Relaxed structures from a DFT study of Ni(iPr-dad)2 adsorbed on Ni-terminated δ-Ni2Si(100) (axes b < a < c)

They can include metastable forms and reference structures, such as a clean host or a free molecule. Learned potentials proposed many of the starting structures, and made any amorphous part.

A slab (C16H32N4Ni73Si36, net moment 0.9 μB), relaxed in rev-vdW-DF2 with the first 48 atoms held:
161
Lattice="13.1821 0 0 -5.6624 11.904 0 0 0 27.5" pbc="T T F"
Ni -0.02 1.707 6
Ni 10.021 3.691 6
Ni 6.881 5.675 6
Ni 3.74 7.659 6
Ni 0.599 9.643 6
Ni -2.542 11.627 6
Ni 4.464 1.849 6.646
Ni 1.323 3.833 6.646
Ni -1.818 5.817 6.646
Ni 8.223 7.801 6.646
Ni 5.083 9.785 6.646
Ni 1.942 11.769 6.646
Si 8.826 1.8 6.872
Si 5.686 3.784 6.872
Si 2.545 5.768 6.872
Si -0.596 7.752 6.872
Si -3.737 9.736 6.872
Si 6.305 11.72 6.872
Si 2.235 1.8 7.232
Si -0.905 3.784 7.232
Si 9.136 5.768 7.232
Si 5.995 7.752 7.232
Si 2.854 9.736 7.232
Si -0.286 11.72 7.232
Ni 11.055 1.849 7.459
Ni 7.914 3.833 7.459
Ni 4.773 5.817 7.459
Ni 1.632 7.801 7.459
Ni -1.508 9.785 7.459
Ni -4.649 11.769 7.459
Ni 6.571 1.707 8.104
Ni 3.43 3.691 8.104
Ni 0.289 5.675 8.104
Ni -2.851 7.659 8.104
Ni 7.19 9.643 8.104
Ni 4.049 11.627 8.104
Ni 3.47 0.277 8.508
Ni 0.33 2.261 8.508
Ni 10.371 4.245 8.508
Ni 7.23 6.229 8.508
Ni 4.09 8.213 8.508
Ni 0.949 10.197 8.508
Ni 12.169 0.135 9.154
Ni 9.028 2.119 9.154
Ni 5.887 4.103 9.154
Ni 2.747 6.087 9.154
Ni -0.394 8.071 9.154
Ni -3.535 10.055 9.154
Si 7.817 0.188 9.337
Si 4.658 2.173 9.302
Si 5.292 10.104 9.345
Si 1.52 4.157 9.351
Si -1.614 6.141 9.355
Si 8.428 8.123 9.354
Si 1.191 0.144 9.79
Si 11.228 2.125 9.792
Si 8.09 4.101 9.793
Si 4.949 6.106 9.778
Si 1.807 8.079 9.791
Si -1.332 10.061 9.789
Ni 5.567 0.115 9.862
Ni 2.411 2.092 9.912
Ni -0.726 4.072 9.917
Ni 9.318 6.056 9.914
Ni 6.181 8.038 9.93
Ni 3.042 10.028 9.899
Ni 3.738 4.214 10.531
Ni 0.612 6.189 10.536
Ni -2.524 8.176 10.541
Ni 7.52 10.158 10.536
Ni 10.036 0.226 10.557
Ni 6.903 2.2 10.622
Ni 0.01 1.748 11.045
Ni 6.911 5.702 11.048
Ni 3.763 7.715 11.041
Ni 0.637 9.699 11.043
Ni -2.511 11.67 11.049
Ni 10.038 3.729 11.05
Ni 4.458 1.819 11.516
Ni 1.315 3.806 11.582
Ni -1.833 5.788 11.582
Ni 8.209 7.778 11.582
Ni 5.072 9.756 11.571
Ni 1.918 11.778 11.574
Si 5.642 3.717 12.081
Si -0.299 11.705 12.134
Si 2.232 1.773 12.24
Ni 11.03 1.811 12.217
Si -0.909 3.756 12.23
Si 9.117 5.745 12.223
Ni 4.74 5.796 12.195
Ni 1.604 7.766 12.22
Ni -1.523 9.748 12.227
Si 2.836 9.724 12.2
Ni -4.663 11.728 12.223
Si 8.766 1.71 12.312
Ni 7.895 3.787 12.268
Si 2.485 5.682 12.329
Si -0.655 7.66 12.337
Si 5.986 7.732 12.26
Si -3.783 9.645 12.328
Si 6.259 11.635 12.282
Ni 3.43 3.627 12.881
Ni 0.257 5.62 12.908
Ni -2.887 7.6 12.913
Ni 7.162 9.595 12.903
Ni 4.019 11.575 12.918
Ni 6.492 1.674 13.14
H 4.36 3.116 14.547
H 4.532 0.691 14.626
H 4.108 10.956 14.719
C 5.613 0.836 14.755
H 8.641 4.096 14.795
H -2.054 4.454 14.786
H 6.34 4.727 14.757
H 0.521 10.606 14.806
H 2.255 9.204 14.988
N 6.099 2.075 15.15
H 10.678 2.78 15.202
H 9.459 6.342 15.155
C 0.76 11.613 15.17
C 5.071 3.097 15.436
C 10.636 3.825 15.544
C 5.671 4.483 15.595
H 4.867 5.235 15.612
C 9.189 4.286 15.742
C 4.093 11.167 15.82
H 10.018 0.315 15.994
C 9.124 5.783 16.047
N 1.759 11.869 15.965
C 2.295 9.398 16.072
H 4.869 10.516 16.25
H 8.101 6.111 16.282
Ni 7.588 1.828 16.431
C 2.712 10.831 16.387
H 11.195 3.914 16.489
H 6.237 4.546 16.536
H 3.035 8.705 16.498
H 1.312 9.154 16.503
H 3.783 1.719 16.553
C 4.239 2.713 16.661
H 3.43 3.446 16.799
N 8.562 3.422 16.752
H 9.792 6.068 16.875
H 2.786 10.937 17.483
H 4.877 2.717 17.558
C 8.632 3.755 18.034
N 7.578 1.726 18.349
H 9.08 4.69 18.377
H 1.035 11.771 18.495
C 8.116 2.792 18.925
C 7.061 0.638 19.194
H 5.07 1.504 19.41
H 3.382 11.667 19.465
C 5.869 1.094 20.042
H 8.172 2.913 20.011
C 8.164 0.027 20.066
H 5.46 0.242 20.604
H 2.133 11.023 20.565
H 8.488 0.733 20.846
H 6.169 1.866 20.766

A slab (C16H32N4Ni73Si36, net moment 0.8 μB), relaxed in rev-vdW-DF2 with the first 48 atoms held:
161
Lattice="13.1821 0 0 -5.6624 11.904 0 0 0 27.5" pbc="T T F"
Ni -0.02 1.707 6
Ni 10.021 3.691 6
Ni 6.881 5.675 6
Ni 3.74 7.659 6
Ni 0.599 9.643 6
Ni -2.542 11.627 6
Ni 4.464 1.849 6.646
Ni 1.323 3.833 6.646
Ni -1.818 5.817 6.646
Ni 8.223 7.801 6.646
Ni 5.083 9.785 6.646
Ni 1.942 11.769 6.646
Si 8.826 1.8 6.872
Si 5.686 3.784 6.872
Si 2.545 5.768 6.872
Si -0.596 7.752 6.872
Si -3.737 9.736 6.872
Si 6.305 11.72 6.872
Si 2.235 1.8 7.232
Si -0.905 3.784 7.232
Si 9.136 5.768 7.232
Si 5.995 7.752 7.232
Si 2.854 9.736 7.232
Si -0.286 11.72 7.232
Ni 11.055 1.849 7.459
Ni 7.914 3.833 7.459
Ni 4.773 5.817 7.459
Ni 1.632 7.801 7.459
Ni -1.508 9.785 7.459
Ni -4.649 11.769 7.459
Ni 6.571 1.707 8.104
Ni 3.43 3.691 8.104
Ni 0.289 5.675 8.104
Ni -2.851 7.659 8.104
Ni 7.19 9.643 8.104
Ni 4.049 11.627 8.104
Ni 3.47 0.277 8.508
Ni 0.33 2.261 8.508
Ni 10.371 4.245 8.508
Ni 7.23 6.229 8.508
Ni 4.09 8.213 8.508
Ni 0.949 10.197 8.508
Ni 12.169 0.135 9.154
Ni 9.028 2.119 9.154
Ni 5.887 4.103 9.154
Ni 2.747 6.087 9.154
Ni -0.394 8.071 9.154
Ni -3.535 10.055 9.154
Si 4.676 2.164 9.329
Si 1.516 4.15 9.271
Si 7.81 0.188 9.357
Si -1.623 6.141 9.352
Si 8.427 8.125 9.361
Si 5.29 10.109 9.361
Si 1.189 0.139 9.794
Si 11.229 2.128 9.792
Si 8.089 4.112 9.788
Si 4.953 6.094 9.784
Si 1.807 8.093 9.777
Si -1.331 10.059 9.79
Ni 5.561 0.101 9.914
Ni 2.425 2.089 9.868
Ni -0.724 4.075 9.907
Ni 9.318 6.057 9.924
Ni 6.177 8.041 9.929
Ni 3.042 10.031 9.92
Ni 10.037 0.24 10.54
Ni 6.893 2.212 10.548
Ni -2.526 8.17 10.537
Ni 7.519 10.156 10.541
Ni 3.779 4.178 10.604
Ni 0.585 6.213 10.558
Ni 10.048 3.739 11.043
Ni 6.896 5.725 11.048
Ni 3.773 7.708 11.034
Ni 0.633 9.704 11.035
Ni -2.508 11.658 11.046
Ni 0.006 1.743 11.052
Ni 1.327 3.799 11.472
Ni 4.426 1.83 11.56
Ni -1.802 5.775 11.592
Ni 8.211 7.773 11.59
Ni 5.074 9.774 11.592
Ni 1.924 11.763 11.59
Si 2.522 5.739 11.963
Si 2.215 1.762 12.151
Ni 11.028 1.814 12.222
Si -0.903 3.746 12.22
Si 5.61 3.704 12.205
Ni 7.883 3.803 12.205
Si 9.141 5.74 12.235
Ni 1.613 7.804 12.229
Ni -1.519 9.734 12.222
Si 2.849 9.745 12.236
Ni -4.669 11.722 12.228
Si -0.308 11.702 12.236
Si 8.77 1.725 12.338
Ni 4.758 5.797 12.273
Si -0.644 7.641 12.299
Si 5.981 7.743 12.254
Si -3.782 9.642 12.335
Si 6.256 11.642 12.345
Ni 6.517 1.677 12.913
Ni 0.36 5.575 12.933
Ni -2.87 7.596 12.907
Ni 7.163 9.597 12.915
Ni 4.019 11.592 12.919
Ni 3.284 3.679 13.045
H 1.887 7.694 14.213
H 6.65 5.305 14.583
H 5.677 2.251 14.664
H 1.314 2.928 14.67
C 2.039 3.75 14.671
H 0.427 5.3 14.705
H 3.269 1.462 14.771
C 1.559 5.123 14.752
H 8.384 7.032 15.011
N 3.341 3.549 15.075
H 8.896 4.514 15.115
H 4.133 8.046 15.106
N 2.389 5.999 15.299
C 2.068 7.425 15.3
C 3.674 2.167 15.523
H 6.778 7.623 15.502
C 5.178 1.975 15.626
C 7.018 5.454 15.613
C 7.561 6.882 15.728
H -0.084 7.206 15.653
C 3.263 8.254 15.748
H 3.026 9.326 15.665
H 7.722 3.394 15.832
H 5.417 0.928 15.86
C 8.113 4.42 15.884
H 0.55 8.839 15.897
Ni 4.013 5.174 15.981
C 0.776 7.772 16.041
H 5.603 2.628 16.402
N 5.835 5.32 16.488
H 7.942 7.073 16.744
H 1.932 2.043 16.838
H 3.546 8.031 16.787
C 3.019 1.872 16.872
H 8.59 4.569 16.865
H 3.191 0.822 17.149
H 0.87 7.578 17.12
H 3.456 2.517 17.647
C 6.031 5.283 17.8
N 3.723 5.301 17.902
H 1.664 5.403 17.855
H 7.027 5.282 18.249
C 4.857 5.293 18.583
C 2.447 5.436 18.629
H 2.593 7.62 18.669
H 2.191 3.318 19.119
C 2.369 6.789 19.349
C 2.194 4.294 19.618
H 4.891 5.324 19.676
H 1.361 6.94 19.764
H 1.214 4.434 20.099
H 3.087 6.827 20.183
H 2.955 4.277 20.412

A slab (C16H32N4Ni73Si36), relaxed in rev-vdW-DF2 with the first 48 atoms held:
161
Lattice="13.1821 0 0 -5.6624 11.904 0 0 0 27.5" pbc="T T F"
Ni -0.02 1.707 6
Ni 10.021 3.691 6
Ni 6.881 5.675 6
Ni 3.74 7.659 6
Ni 0.599 9.643 6
Ni -2.542 11.627 6
Ni 4.464 1.849 6.646
Ni 1.323 3.833 6.646
Ni -1.818 5.817 6.646
Ni 8.223 7.801 6.646
Ni 5.083 9.785 6.646
Ni 1.942 11.769 6.646
Si 8.826 1.8 6.872
Si 5.686 3.784 6.872
Si 2.545 5.768 6.872
Si -0.596 7.752 6.872
Si -3.737 9.736 6.872
Si 6.305 11.72 6.872
Si 2.235 1.8 7.232
Si -0.905 3.784 7.232
Si 9.136 5.768 7.232
Si 5.995 7.752 7.232
Si 2.854 9.736 7.232
Si -0.286 11.72 7.232
Ni 11.055 1.849 7.459
Ni 7.914 3.833 7.459
Ni 4.773 5.817 7.459
Ni 1.632 7.801 7.459
Ni -1.508 9.785 7.459
Ni -4.649 11.769 7.459
Ni 6.571 1.707 8.104
Ni 3.43 3.691 8.104
Ni 0.289 5.675 8.104
Ni -2.851 7.659 8.104
Ni 7.19 9.643 8.104
Ni 4.049 11.627 8.104
Ni 3.47 0.277 8.508
Ni 0.33 2.261 8.508
Ni 10.371 4.245 8.508
Ni 7.23 6.229 8.508
Ni 4.09 8.213 8.508
Ni 0.949 10.197 8.508
Ni 12.169 0.135 9.154
Ni 9.028 2.119 9.154
Ni 5.887 4.103 9.154
Ni 2.747 6.087 9.154
Ni -0.394 8.071 9.154
Ni -3.535 10.055 9.154
Si 1.531 4.14 9.348
Si -1.619 6.131 9.315
Si 8.423 8.124 9.341
Si 5.275 10.105 9.334
Si 7.802 0.189 9.369
Si 4.67 2.169 9.364
Si -1.324 10.08 9.726
Si 1.201 0.147 9.783
Si 11.227 2.139 9.785
Si 8.098 4.124 9.784
Si 4.957 6.096 9.787
Si 1.823 8.095 9.773
Ni 5.558 0.105 9.946
Ni 2.422 2.081 9.934
Ni -0.722 4.076 9.919
Ni 9.329 6.081 9.918
Ni 6.18 8.044 9.909
Ni 3.031 10.03 9.938
Ni 10.027 0.251 10.529
Ni 6.901 2.229 10.536
Ni 3.761 4.203 10.532
Ni 0.651 6.167 10.505
Ni 7.495 10.157 10.546
Ni -2.519 8.251 10.659
Ni 0.002 1.775 11.029
Ni 10.059 3.769 11.046
Ni 6.935 5.747 11.047
Ni 3.792 7.707 11.034
Ni 0.55 9.687 11.05
Ni -2.487 11.551 11.075
Ni 4.423 1.787 11.589
Ni 1.311 3.82 11.587
Ni -1.857 5.83 11.552
Ni 8.246 7.788 11.588
Ni 5.068 9.76 11.565
Ni 1.917 11.73 11.601
Si -0.6 7.705 11.922
Ni 11.017 1.845 12.213
Si 5.628 3.682 12.239
Si -0.922 3.791 12.25
Ni 7.897 3.805 12.2
Ni 4.775 5.781 12.204
Ni 1.647 7.781 12.176
Si 6.001 7.751 12.232
Si -3.78 9.681 12.154
Si 6.246 11.67 12.151
Ni -4.671 11.765 12.175
Si 8.758 1.711 12.323
Si 2.218 1.789 12.259
Si 2.518 5.688 12.303
Si 9.136 5.768 12.258
Si 2.852 9.722 12.276
Si -0.312 11.672 12.277
Ni -1.517 9.701 12.587
Ni 0.264 5.682 12.837
Ni 6.522 1.655 12.896
Ni 3.412 3.643 12.9
Ni 7.182 9.632 12.917
Ni 4.037 11.586 12.888
Ni -2.908 7.611 13.173
H -0.378 6.661 14.224
H 7.381 6.273 14.402
H 6.998 10.584 14.485
C -1.495 9.314 14.618
H 1.224 0.508 14.773
H -0.443 9.565 14.794
N -1.905 7.96 14.854
H 6.861 3.916 14.978
H 5.076 5.793 15
H -2.234 11.35 15.011
C -2.471 10.281 15.068
H -2.266 5.335 15.172
C -0.854 6.98 15.214
H 8.54 4.31 15.416
H 0.945 8.214 15.416
C 7.174 6.011 15.45
N -3.614 9.825 15.507
C 7.146 10.193 15.53
C 7.486 4.525 15.649
H 5.496 7.402 15.631
H 7.07 9.1 15.572
C 5.704 6.326 15.735
Ni -3.617 7.891 15.727
C 1.176 0.263 15.85
C -1.456 5.715 15.813
H -0.678 4.939 15.877
C 0.327 7.53 16.016
H 6.313 10.636 16.099
C -4.683 10.669 16.054
H 2.093 0.636 16.331
H 0.322 0.809 16.278
H 0.973 6.687 16.303
N 8.112 6.82 16.261
H 7.286 4.214 16.687
H 5.394 6.001 16.74
H -1.869 5.903 16.814
H 0.009 8.048 16.93
H -4.695 10.455 17.14
H -1.583 9.164 17.544
C 7.965 6.746 17.585
N -3.266 7.976 17.637
H 7.159 6.177 18.054
C 8.933 7.432 18.337
C -2.23 8.755 18.335
H -3.292 10.664 18.499
H -1.032 6.957 18.689
C -2.774 9.941 19.141
C -1.395 7.836 19.237
H 8.874 7.511 19.427
H -0.527 8.381 19.635
H -1.939 10.465 19.631
H -3.47 9.611 19.927
H -1.994 7.483 20.09

A slab (C16H32N4Ni73Si36, net moment 0.8 μB), relaxed in rev-vdW-DF2 with the first 48 atoms held:
161
Lattice="13.1821 0 0 -5.6624 11.904 0 0 0 27.5" pbc="T T F"
Ni -0.02 1.707 6
Ni 10.021 3.691 6
Ni 6.881 5.675 6
Ni 3.74 7.659 6
Ni 0.599 9.643 6
Ni -2.542 11.627 6
Ni 4.464 1.849 6.646
Ni 1.323 3.833 6.646
Ni -1.818 5.817 6.646
Ni 8.223 7.801 6.646
Ni 5.083 9.785 6.646
Ni 1.942 11.769 6.646
Si 8.826 1.8 6.872
Si 5.686 3.784 6.872
Si 2.545 5.768 6.872
Si -0.596 7.752 6.872
Si -3.737 9.736 6.872
Si 6.305 11.72 6.872
Si 2.235 1.8 7.232
Si -0.905 3.784 7.232
Si 9.136 5.768 7.232
Si 5.995 7.752 7.232
Si 2.854 9.736 7.232
Si -0.286 11.72 7.232
Ni 11.055 1.849 7.459
Ni 7.914 3.833 7.459
Ni 4.773 5.817 7.459
Ni 1.632 7.801 7.459
Ni -1.508 9.785 7.459
Ni -4.649 11.769 7.459
Ni 6.571 1.707 8.104
Ni 3.43 3.691 8.104
Ni 0.289 5.675 8.104
Ni -2.851 7.659 8.104
Ni 7.19 9.643 8.104
Ni 4.049 11.627 8.104
Ni 3.47 0.277 8.508
Ni 0.33 2.261 8.508
Ni 10.371 4.245 8.508
Ni 7.23 6.229 8.508
Ni 4.09 8.213 8.508
Ni 0.949 10.197 8.508
Ni 12.169 0.135 9.154
Ni 9.028 2.119 9.154
Ni 5.887 4.103 9.154
Ni 2.747 6.087 9.154
Ni -0.394 8.071 9.154
Ni -3.535 10.055 9.154
Si 8.428 8.116 9.343
Si 5.28 10.102 9.306
Si 7.799 0.19 9.352
Si 4.664 2.171 9.352
Si 1.527 4.155 9.363
Si -1.611 6.132 9.354
Si 1.191 0.146 9.781
Si 11.229 2.14 9.781
Si 8.094 4.116 9.787
Si 4.951 6.101 9.784
Si 1.812 8.079 9.789
Si -1.321 10.069 9.773
Ni 5.557 0.108 9.931
Ni 2.417 2.091 9.931
Ni -0.718 4.072 9.935
Ni 9.321 6.058 9.925
Ni 6.183 8.043 9.901
Ni 3.036 10.031 9.903
Ni 10.015 0.251 10.53
Ni 6.897 2.226 10.533
Ni 3.759 4.215 10.539
Ni 0.618 6.19 10.537
Ni -2.514 8.162 10.529
Ni 7.512 10.145 10.608
Ni 0.006 1.746 11.043
Ni 10.054 3.752 11.038
Ni 6.918 5.732 11.048
Ni 3.774 7.718 11.045
Ni 0.65 9.694 11.035
Ni -2.523 11.669 11.037
Ni 5.086 9.752 11.529
Ni 4.442 1.82 11.579
Ni 1.313 3.81 11.596
Ni -1.834 5.793 11.588
Ni 8.184 7.8 11.588
Ni 1.933 11.755 11.59
Si -3.764 9.662 12.087
Si 6.25 11.669 12.051
Ni 11.023 1.837 12.213
Si 5.638 3.712 12.224
Ni 7.903 3.803 12.206
Ni 4.755 5.802 12.206
Ni 1.621 7.765 12.218
Si 5.99 7.76 12.23
Si 2.85 9.719 12.221
Ni -1.502 9.757 12.176
Ni -4.667 11.74 12.242
Si 8.769 1.714 12.34
Si 2.224 1.782 12.263
Si -0.913 3.769 12.268
Si 2.497 5.682 12.331
Si 9.123 5.769 12.257
Si -0.635 7.665 12.275
Si -0.291 11.709 12.259
Ni 6.532 1.677 12.901
Ni 3.419 3.641 12.907
Ni 0.262 5.633 12.912
Ni -2.874 7.642 12.892
Ni 4.058 11.572 12.88
Ni 7.146 9.674 13.134
H 4.852 10.768 14.49
H -2.585 8.191 14.632
H 4.425 8.277 14.588
H 6.715 5.841 14.682
H 7.213 11.818 14.808
C 7.517 10.766 14.854
H -3.492 11.128 14.867
H -1.543 10.38 14.955
H 7.636 3.583 15.065
N 6.607 9.766 15.116
C -4.286 10.418 15.125
H 5.095 4.073 15.174
C 5.203 10.152 15.377
C 4.326 8.916 15.479
H 8.79 4.819 15.617
N -4.057 9.237 15.646
H 3.269 9.208 15.572
C 6.695 5.428 15.706
C -2.714 8.668 15.67
C 7.802 4.376 15.813
H -0.616 9.143 15.809
C -1.578 9.677 15.802
C 5.308 4.829 15.948
H 4.529 5.604 15.887
Ni 7.476 8.302 16.112
H 4.613 8.325 16.363
H -1.673 6.952 16.451
H 11.373 0.019 16.565
N 6.969 6.565 16.606
H 9.73 6.837 16.567
C 5.061 11.037 16.613
C -2.593 7.516 16.659
H -1.668 10.25 16.739
H 4.02 11.386 16.687
H 7.815 3.915 16.814
H 5.239 4.333 16.928
H 5.299 10.463 17.519
H -2.55 7.879 17.697
C 6.834 6.383 17.918
N 7.366 8.629 18.029
H 7.579 10.677 17.985
H -3.342 9.787 18.332
H 6.541 5.428 18.357
C 7.087 7.527 18.704
C 7.702 9.875 18.732
C -4.018 9.889 19.188
H 5.71 10.061 19.623
H -3.79 10.838 19.697
H 7.05 7.497 19.797
H -3.822 9.064 19.891
C 6.766 10.167 19.91
H 6.927 11.195 20.263
H 6.96 9.493 20.758
